Relaxed point defects in Sr3AlSb2P (Cmce)

Each is one defect in a periodic cell, named by the atoms that it adds and removes. Nearby atoms may have rearranged, and its site needn't be the most stable one. Unless it was free, the lattice is the bulk crystal's, which may come from another functional.

Zn in place of one Al atom (Al7P8Sb16Sr24Zn, charge +1), relaxed in r2SCAN+rVV10:
56
Lattice="9.9584 -3.3893 0 0 -13.5573 0 0 -6.7787 -13.0945" pbc="T T T"
Al 1.385 -13.511 -13.057
Zn 1.48 -20.471 -12.6
P 9.846 -15.582 -11.812
P 0.014 -18.9 -11.6
Sb 7.168 -11.665 -11.613
Sb 6.735 -18.399 -11.507
Sb 3.082 -14.983 -11.472
Sr 6.503 -14.964 -11.454
Sr 3.361 -18.37 -11.372
Sr 3.645 -11.633 -11.449
Sb 3.214 -8.356 -11.364
Sr 6.579 -8.223 -11.389
Sr 9.905 -19.346 -11.162
Sr 0.149 -9.377 -10.601
Sr 0.007 -12.788 -8.578
Sr 9.955 -9.08 -8.551
Sr 6.52 -11.57 -8.255
Sr 6.49 -18.377 -8.213
Sr 3.525 -14.998 -8.228
Sb 6.895 -14.969 -8.23
Sb 3.071 -11.605 -8.221
Sb 3.161 -18.426 -8.113
Sr 3.479 -8.184 -8.122
Sb 6.795 -8.25 -8.093
P 9.956 -19.135 -7.891
P 0 -8.614 -7.615
Al 8.505 -13.563 -6.567
Al 1.433 -10.187 -6.551
Al 1.519 -16.981 -6.532
Al 8.472 -6.826 -6.5
P 9.938 -15.103 -5.479
P 0.028 -4.624 -5.118
Sb 3.207 -15.554 -4.942
Sr 6.522 -15.592 -4.91
Sr 3.486 -12.225 -4.945
Sb 6.869 -12.171 -4.894
Sr 3.487 -5.412 -4.851
Sb 6.867 -5.372 -4.875
Sb 3.04 -8.829 -4.833
Sr 6.4 -8.806 -4.847
Sr 0.068 -14.614 -4.687
Sr 9.935 -10.97 -4.534
Sr 9.781 -14.382 -2.433
Sr 9.849 -7.597 -1.945
P 0.564 -14.09 -1.678
Sb 2.697 -12.334 -1.664
Sr 6.4 -12.196 -1.656
Sr 6.307 -5.331 -1.658
Sb 6.833 -15.516 -1.608
Sr 3.298 -8.769 -1.616
Sb 6.725 -8.739 -1.626
Sb 2.998 -5.314 -1.613
Sr 3.465 -2.012 -1.589
P 9.91 -11.49 -1.303
Al 8.74 -3.198 -0.079
Al 8.411 -10.173 -0.032

Zn in place of one Al atom (Al15P16Sb32Sr48Zn, charge -1), relaxed in r2SCAN+rVV10:
112
Lattice="0 -13.5573 0 0 -6.7787 13.0945 -19.9167 0 0" pbc="T T T"
Al -1.43 -13.555 0
Al -11.429 -10.167 0.001
Al -8.493 -10.174 -0.001
Al -18.455 -6.779 0
Al -1.463 -6.777 0
Al -11.428 -3.386 0
Al -8.492 -3.386 0
Zn -18.441 0 -0.001
P -0.039 -12.154 1.308
P -9.955 -8.804 1.285
P -0.004 -5.4 1.278
P -9.958 -2.021 1.283
Sr -16.54 -11.633 1.631
Sb -13.086 -11.612 1.611
Sb -6.84 -11.621 1.614
Sb -16.816 -8.242 1.611
Sb -3.121 -8.222 1.614
Sb -13.066 -4.846 1.617
Sb -6.843 -4.84 1.616
Sb -16.769 -1.469 1.633
Sb -3.115 -1.453 1.617
Sr -3.422 -11.579 1.664
Sr -13.463 -8.192 1.664
Sr -6.477 -8.185 1.66
Sr -16.441 -4.787 1.671
Sr -3.459 -4.783 1.67
Sr -13.455 -1.402 1.663
Sr -6.469 -1.399 1.66
Sr -19.878 -2.364 1.934
Sr -9.966 -12.595 2.039
Sr -9.958 -5.82 2.039
Sr -0.011 -9.204 2.051
Sr -0.012 -12.598 4.475
Sr -9.964 -9.203 4.506
Sr -0.001 -5.779 4.49
Sr -9.959 -2.423 4.503
Sb -13.066 -14.985 4.927
Sb -6.842 -14.992 4.928
Sr -16.451 -14.95 4.87
Sr -3.462 -14.948 4.868
Sb -16.816 -11.602 4.923
Sr -13.464 -11.557 4.869
Sr -6.478 -11.559 4.872
Sb -3.123 -11.6 4.934
Sr -16.453 -8.174 4.875
Sb -13.074 -8.21 4.929
Sb -6.847 -8.214 4.926
Sr -3.472 -8.166 4.874
Sb -16.8 -4.839 4.938
Sr -13.45 -4.775 4.88
Sr -6.479 -4.779 4.877
Sb -3.125 -4.828 4.938
P -0.001 -15.59 5.25
P -9.955 -12.176 5.273
P -0.006 -8.771 5.282
P -9.954 -5.399 5.271
Al -11.424 -13.555 6.547
Al -8.492 -13.559 6.547
Al -18.461 -10.17 6.548
Al -1.466 -10.166 6.547
Al -11.424 -6.777 6.547
Al -8.492 -6.78 6.548
Al -18.451 -3.391 6.547
Al -1.464 -3.387 6.546
P -9.957 -14.936 7.823
P -0.01 -11.564 7.812
P -9.958 -8.158 7.822
P -0.004 -4.746 7.843
Sr -13.445 -15.556 8.215
Sr -6.475 -15.559 8.217
Sb -16.799 -15.502 8.156
Sb -3.123 -15.503 8.155
Sr -16.448 -12.164 8.219
Sr -3.467 -12.167 8.22
Sb -13.072 -12.12 8.165
Sb -6.845 -12.126 8.169
Sr -13.459 -8.776 8.225
Sr -6.473 -8.778 8.222
Sb -16.815 -8.739 8.173
Sb -3.122 -8.731 8.159
Sr -16.445 -5.388 8.222
Sr -3.457 -5.385 8.227
Sb -13.066 -5.344 8.165
Sb -6.841 -5.348 8.168
Sr -9.955 -17.912 8.591
Sr -19.913 -14.555 8.603
Sr -9.959 -11.132 8.589
Sr -0.007 -7.737 8.618
Sr -0.004 -11.13 11.042
Sr -9.955 -14.516 11.055
Sr -9.961 -7.739 11.056
Sr -19.874 -17.969 11.156
Sr -13.45 -18.931 11.431
Sr -6.464 -18.938 11.434
Sr -3.454 -15.55 11.423
Sr -16.436 -15.548 11.422
Sr -6.472 -12.152 11.434
Sr -13.459 -12.14 11.431
Sr -3.414 -8.753 11.429
Sb -16.766 -18.869 11.46
Sb -3.114 -18.879 11.478
Sb -13.066 -15.483 11.479
Sb -6.843 -15.5 11.476
Sb -16.815 -12.096 11.482
Sb -3.118 -12.109 11.481
Sr -16.535 -8.703 11.464
Sb -13.084 -8.719 11.484
Sb -6.838 -8.718 11.479
P -9.962 -18.314 11.811
P -0.005 -14.934 11.816
P -9.957 -11.532 11.811
P -0.042 -8.181 11.785

Zn in place of one Al atom (Al15P16Sb32Sr48Zn, atomic moments summing to 0.5 μB), relaxed in r2SCAN+rVV10:
112
Lattice="0 -13.5573 0 0 -6.7787 13.0945 -19.9167 0 0" pbc="T T T"
Al -1.429 -13.556 0.002
Al -11.422 -10.166 0.006
Al -1.466 -6.778 0.001
Al -8.49 -3.386 0
P -0.031 -12.145 1.301
P -9.952 -8.805 1.288
P -0.001 -5.401 1.279
P -9.96 -2.019 1.282
Sr -16.542 -11.619 1.64
Sb -13.097 -11.608 1.606
Sb -6.839 -11.62 1.613
Sb -16.804 -8.233 1.609
Sb -3.119 -8.219 1.617
Sb -13.066 -4.845 1.613
Sb -6.843 -4.839 1.617
Sb -16.752 -1.453 1.614
Sb -3.103 -1.449 1.622
Sr -3.435 -11.576 1.662
Sr -13.436 -8.19 1.667
Sr -6.481 -8.184 1.661
Sr -16.427 -4.802 1.653
Sr -3.473 -4.785 1.667
Sr -13.42 -1.4 1.664
Sr -6.47 -1.399 1.662
Sr -19.881 -2.38 1.949
Sr -9.962 -12.587 2.037
Sr -9.953 -5.818 2.038
Sr -0.018 -9.196 2.055
Sr -0.023 -12.596 4.482
Sr -9.959 -9.199 4.509
Sr -0.009 -5.784 4.491
Sr -9.955 -2.418 4.505
Sr -16.449 -14.951 4.877
Sb -13.075 -14.984 4.929
Sb -6.841 -14.991 4.929
Sr -3.475 -14.947 4.874
Sb -16.812 -11.604 4.918
Sr -13.439 -11.554 4.865
Sr -6.482 -11.557 4.872
Sb -3.124 -11.597 4.932
Sr -16.451 -8.178 4.875
Sb -13.079 -8.207 4.93
Sb -6.845 -8.212 4.928
Sr -3.482 -8.166 4.877
Sb -16.794 -4.819 4.915
Sr -13.42 -4.773 4.872
Sr -6.484 -4.777 4.877
Sb -3.123 -4.823 4.935
P -19.904 -15.591 5.249
P -9.957 -12.178 5.27
P 0.001 -8.775 5.281
P -9.957 -5.4 5.272
Al -11.423 -13.554 6.544
Al -8.492 -13.559 6.547
Al -18.462 -10.171 6.547
Al -1.467 -10.166 6.546
Al -11.422 -6.779 6.548
Al -8.492 -6.781 6.549
Al -18.45 -3.392 6.548
Al -1.463 -3.388 6.546
P -9.962 -14.937 7.822
P -0.003 -11.562 7.813
P -9.96 -8.159 7.824
P -19.908 -4.748 7.844
Sr -13.416 -15.561 8.221
Sr -6.478 -15.562 8.218
Sb -16.792 -15.522 8.177
Sb -3.119 -15.509 8.158
Sr -16.446 -12.163 8.217
Sr -3.477 -12.168 8.218
Sb -13.077 -12.124 8.163
Sb -6.843 -12.13 8.168
Sr -13.432 -8.781 8.227
Sr -6.477 -8.782 8.224
Sb -16.809 -8.739 8.173
Sb -3.12 -8.735 8.162
Sr -16.443 -5.391 8.211
Sb -6.839 -5.352 8.169
Sr -3.469 -5.387 8.222
Sb -13.073 -5.347 8.162
Sr -9.95 -17.919 8.588
Sr -0.004 -14.552 8.601
Sr -9.955 -11.138 8.588
Sr -0.016 -7.742 8.61
Sr -0.011 -11.142 11.038
Sr -19.879 -17.955 11.141
Sr -9.949 -14.521 11.057
Sr -9.954 -7.748 11.056
Sr -13.413 -18.935 11.427
Sr -6.464 -18.94 11.434
Sr -16.421 -15.538 11.438
Sr -3.467 -15.548 11.427
Sr -6.474 -12.154 11.434
Sr -13.428 -12.145 11.427
Sr -3.423 -8.757 11.433
Sb -16.752 -18.891 11.472
Sb -3.102 -18.881 11.476
Sb -13.065 -15.488 11.483
Sb -6.842 -15.503 11.476
Sb -16.801 -12.109 11.482
Sb -3.115 -12.112 11.478
Sr -16.529 -8.725 11.451
Sb -13.089 -8.723 11.486
Sb -6.835 -8.721 11.481
P -9.965 -18.316 11.811
P -0.005 -14.936 11.814
P -9.954 -11.535 11.809
P -0.041 -8.193 11.792
Al -8.492 -16.954 13.093
Al -18.468 -13.559 13.092
Al -11.419 -10.168 13.091
Zn -18.475 -6.781 13.084
